Relaxed structures from a DFT study of the aqueous equilibrium [In(H2O)6]³⁺ + CN⁻ ⇌ [In(CN)(H2O)6]²⁺; ligand, in any protonation state: cyanide

They can include metastable forms and fragments. Learned potentials proposed many of the starting structures.

A dissolved species (1 C, 10 H, 1 In, 1 N and 5 O atoms, charge +2, singlet), relaxed in B3LYP-D4 in a continuum of water:
18
pbc="F F F"
In 0.127 0.181 0.278
C 0.66 0.886 2.266
N 0.948 1.255 3.331
O -1.97 -0.416 0.779
O 0.976 -1.87 0.563
O 2.002 0.862 -0.732
O -0.756 2.101 -0.459
O -0.348 -0.607 -1.753
H -2.112 -0.691 1.702
H -2.338 -1.128 0.226
H 0.826 -2.25 1.447
H 0.683 -2.546 -0.073
H 2.271 0.333 -1.503
H 2.781 0.907 -0.15
H -1.713 2.073 -0.636
H -0.345 2.466 -1.262
H -0.721 -1.506 -1.767
H -0.97 -0.051 -2.256

A dissolved species (1 C, 12 H, 1 In, 1 N and 6 O atoms, charge +2, singlet), relaxed in B3LYP-D4 in a continuum of water:
21
pbc="F F F"
In 0.155 0.229 0.036
C 1.337 1.983 0.541
N 1.964 2.926 0.806
O -1.105 0.276 1.976
O 1.307 -1.074 1.637
O 0.082 0.624 -2.254
O -1.794 1.49 -0.316
O -1.113 -1.497 -0.469
O 1.875 -0.932 -0.995
H -2.008 0.591 1.803
H -1.196 -0.564 2.456
H 1.39 -0.635 2.5
H 0.892 -1.933 1.824
H 0.948 0.804 -2.659
H -0.489 1.363 -2.523
H -1.631 2.396 -0.627
H -2.415 1.102 -0.956
H -0.667 -2.185 -0.993
H -1.5 -1.95 0.302
H 2.342 -1.496 -0.355
H 1.624 -1.515 -1.732

A dissolved species (1 C, 10 H, 1 In, 1 N and 5 O atoms, charge +2, singlet), relaxed in B3LYP-D4 in a continuum of water:
18
pbc="F F F"
In -0.144 0.319 -0.173
C -0.643 1.988 -1.475
N -0.91 2.882 -2.17
O -2.225 -0.014 0.582
O 0.348 -1.382 1.187
O -0.49 -1.262 -1.715
O 2.059 0.335 -0.582
O 0.191 1.532 1.67
H -2.675 -0.787 0.196
H -2.3 -0.117 1.548
H 1.154 -1.874 0.947
H -0.358 -2.047 1.274
H 0.023 -2.082 -1.599
H -0.341 -0.979 -2.635
H 2.622 0.344 0.212
H 2.379 -0.406 -1.127
H 0.545 2.426 1.516
H 0.764 1.124 2.343

A dissolved species (1 C, 12 H, 1 In, 1 N and 6 O atoms, charge +2, singlet), relaxed in B3LYP-D4 in a continuum of water:
21
pbc="F F F"
In -0.075 0.116 -0.277
C -0.727 0.475 -2.322
N -1.077 0.665 -3.415
O 1.804 1.488 -0.555
O 0.452 -0.35 1.809
O -0.558 2.213 0.547
O -2.278 0.158 0.539
O 1.684 -1.282 -0.829
O -0.789 -2.136 -0.304
H 2.464 1.394 0.153
H 2.286 1.3 -1.379
H 1.268 -0.873 1.908
H 0.556 0.43 2.382
H -1.25 2.221 1.228
H 0.186 2.727 0.901
H -2.406 -0.414 1.316
H -2.916 -0.165 -0.12
H 2.555 -1.067 -0.455
H 1.498 -2.204 -0.58
H -1.398 -2.311 -1.042
H -1.281 -2.386 0.496

A dissolved species (1 C, 10 H, 1 In, 1 N and 5 O atoms, charge +2, singlet), relaxed in B3LYP-D4 in a continuum of water:
18
pbc="F F F"
In 0.123 0.18 0.272
C 0.658 0.9 2.254
N 0.947 1.277 3.316
O -1.971 -0.414 0.784
O 0.977 -1.866 0.565
O 1.994 0.863 -0.747
O -0.764 2.093 -0.48
O -0.351 -0.62 -1.754
H -2.107 -0.688 1.708
H -2.347 -1.124 0.234
H 0.908 -2.202 1.476
H 0.621 -2.568 -0.007
H 2.285 0.307 -1.491
H 2.765 0.952 -0.159
H -1.715 2.057 -0.681
H -0.335 2.463 -1.271
H -0.697 -1.53 -1.768
H -0.992 -0.081 -2.252

A dissolved species (1 C, 10 H, 1 In, 1 N and 5 O atoms, charge +2, singlet), relaxed in B3LYP-D4 in a continuum of water:
18
pbc="F F F"
In 0.133 0.166 0.282
C 0.676 0.866 2.269
N 0.97 1.235 3.332
O -1.963 -0.432 0.788
O 0.972 -1.888 0.561
O 1.992 0.862 -0.746
O -0.761 2.094 -0.428
O -0.346 -0.621 -1.748
H -2.09 -0.777 1.69
H -2.365 -1.087 0.191
H 0.8 -2.276 1.437
H 0.686 -2.554 -0.088
H 2.301 0.3 -1.478
H 2.758 0.985 -0.157
H -1.716 2.061 -0.616
H -0.344 2.476 -1.22
H -0.891 -1.427 -1.751
H -0.812 0.018 -2.316

A dissolved species with 12 outer waters (1 C, 34 H, 1 In, 1 N and 17 O atoms, charge +2, singlet), relaxed in B3LYP-D4 in a continuum of water:
54
pbc="F F F"
In 0.247 0.626 0.604
C 0.333 1.826 2.467
N 0.338 2.367 3.499
O -1.743 -0.192 1.145
O 1.397 -1.017 1.603
O 2.204 1.394 -0.178
O -0.615 2.226 -0.616
O 0.231 -0.771 -1.141
H -1.701 -1.114 1.52
H -2.4 -0.211 0.398
H 1.069 -1.2 2.533
H 1.266 -1.869 1.126
H 2.328 1.152 -1.144
H 2.97 1.03 0.295
H -1.59 2.4 -0.474
H -0.465 2.169 -1.603
H 0.192 -1.709 -0.823
H -0.521 -0.642 -1.782
O 2.177 0.625 -2.7
H 2.969 0.372 -3.237
H 1.71 -0.198 -2.463
O -0.157 1.978 -3.226
H -0.155 2.781 -3.801
H 0.757 1.608 -3.223
O -1.689 -0.207 -2.932
H -1.238 0.628 -3.22
H -1.763 -0.77 -3.718
O 0.319 -3.11 0.18
H 0.552 -4.015 -0.073
H -0.392 -3.168 0.861
O -1.432 -2.637 2.22
H -2.186 -3.115 2.598
H -0.843 -2.384 2.978
O -0.214 0.416 5.64
H -1.146 0.455 5.907
H -0.091 1.187 5.05
O -3.474 -0.035 -0.903
H -4.247 -0.613 -0.989
H -2.937 -0.147 -1.727
O 1.999 -3.435 5.351
H 1.702 -4.355 5.266
H 2.906 -3.441 5.006
O -3.22 2.597 -0.219
H -3.508 1.696 -0.501
H -3.627 3.208 -0.852
O 0.389 -1.683 3.971
H 0.962 -2.308 4.477
H 0.146 -0.953 4.594
O -0.165 4.227 -4.793
H -0.536 4.999 -4.336
H -0.7 4.142 -5.598
O 4.388 0.071 -4.198
H 4.185 -0.352 -5.048
H 5.017 -0.532 -3.771

A dissolved species with 12 outer waters (1 C, 36 H, 1 In, 1 N and 18 O atoms, charge +2, singlet), relaxed in B3LYP-D4 in a continuum of water:
57
pbc="F F F"
In 0.791 0.416 -0.006
C 2.074 2.121 0.543
N 2.69 3.084 0.767
O -0.244 0.14 2.016
O 2.218 -1.034 1.144
O 0.491 1.033 -2.225
O -1.032 1.799 0.069
O -0.4 -1.261 -0.75
O 2.575 -0.38 -1.434
H -1.211 -0.045 1.947
H 0.107 -0.482 2.698
H 2.532 -0.626 1.995
H 1.821 -1.893 1.395
H 1.322 1.224 -2.686
H -0.187 1.686 -2.566
H -0.945 2.693 -0.346
H -1.806 1.346 -0.351
H 0.112 -1.803 -1.415
H -0.773 -1.897 -0.079
H 3.181 -0.774 -0.783
H 2.218 -1.152 -1.934
O 1.636 5.361 -0.765
H 1.688 6.214 -0.307
H 2.106 4.731 -0.183
O 0.919 -3.458 1.955
H -0.028 -3.358 1.686
H 0.985 -4.314 2.407
O -0.874 4.315 -0.983
H 0.016 4.745 -0.896
H -1.509 4.93 -0.587
O -1.565 -2.874 1.048
H -2.158 -2.168 1.405
H -2.144 -3.547 0.658
O 0.7 -1.538 3.98
H 0.092 -1.785 4.693
H 0.804 -2.336 3.415
O -2.887 0.146 -0.995
H -2.156 -0.444 -1.258
H -3.263 0.525 -1.822
O -1.26 2.763 -3.228
H -1.256 3.427 -2.503
H -2.158 2.368 -3.234
O -3.762 1.446 -3.267
H -3.907 0.931 -4.077
H -4.561 1.989 -3.169
O 2.942 -0.005 3.54
H 2.168 -0.455 3.945
H 2.737 0.942 3.583
O 1.249 -2.596 -2.338
H 1.051 -3.006 -3.193
H 1.585 -3.313 -1.735
O -2.875 -0.578 1.667
H -3.124 -0.254 0.773
H -3.616 -0.371 2.257
O 2.103 -4.337 -0.479
H 1.725 -4.007 0.367
H 3.064 -4.288 -0.358
